Relaxed crystal structures

ThNi2H6 (P-62m), relaxed in r2SCAN:
{"group": "P-62m", "cell": {"a": 4.523, "c": 4.079}, "sites": [["Ni", "2c", "1/3", "2/3", 0], ["Th", "1b", 0, 0, 0.5], ["H", "3f", 0.2907, 0, 0], ["H", "3g", 0.5048, 0, 0.5]]}

Zr2NbH6 (Immm), relaxed in r2SCAN:
{"group": "Immm", "cell": {"a": 3.403, "b": 4.573, "c": 10.081}, "sites": [["Zr", "4i", 0, 0, 0.3365], ["Nb", "2a", 0, 0, 0], ["H", "4h", 0, 0.268, 0.5], ["H", "8l", 0, 0.2427, 0.1625]]}
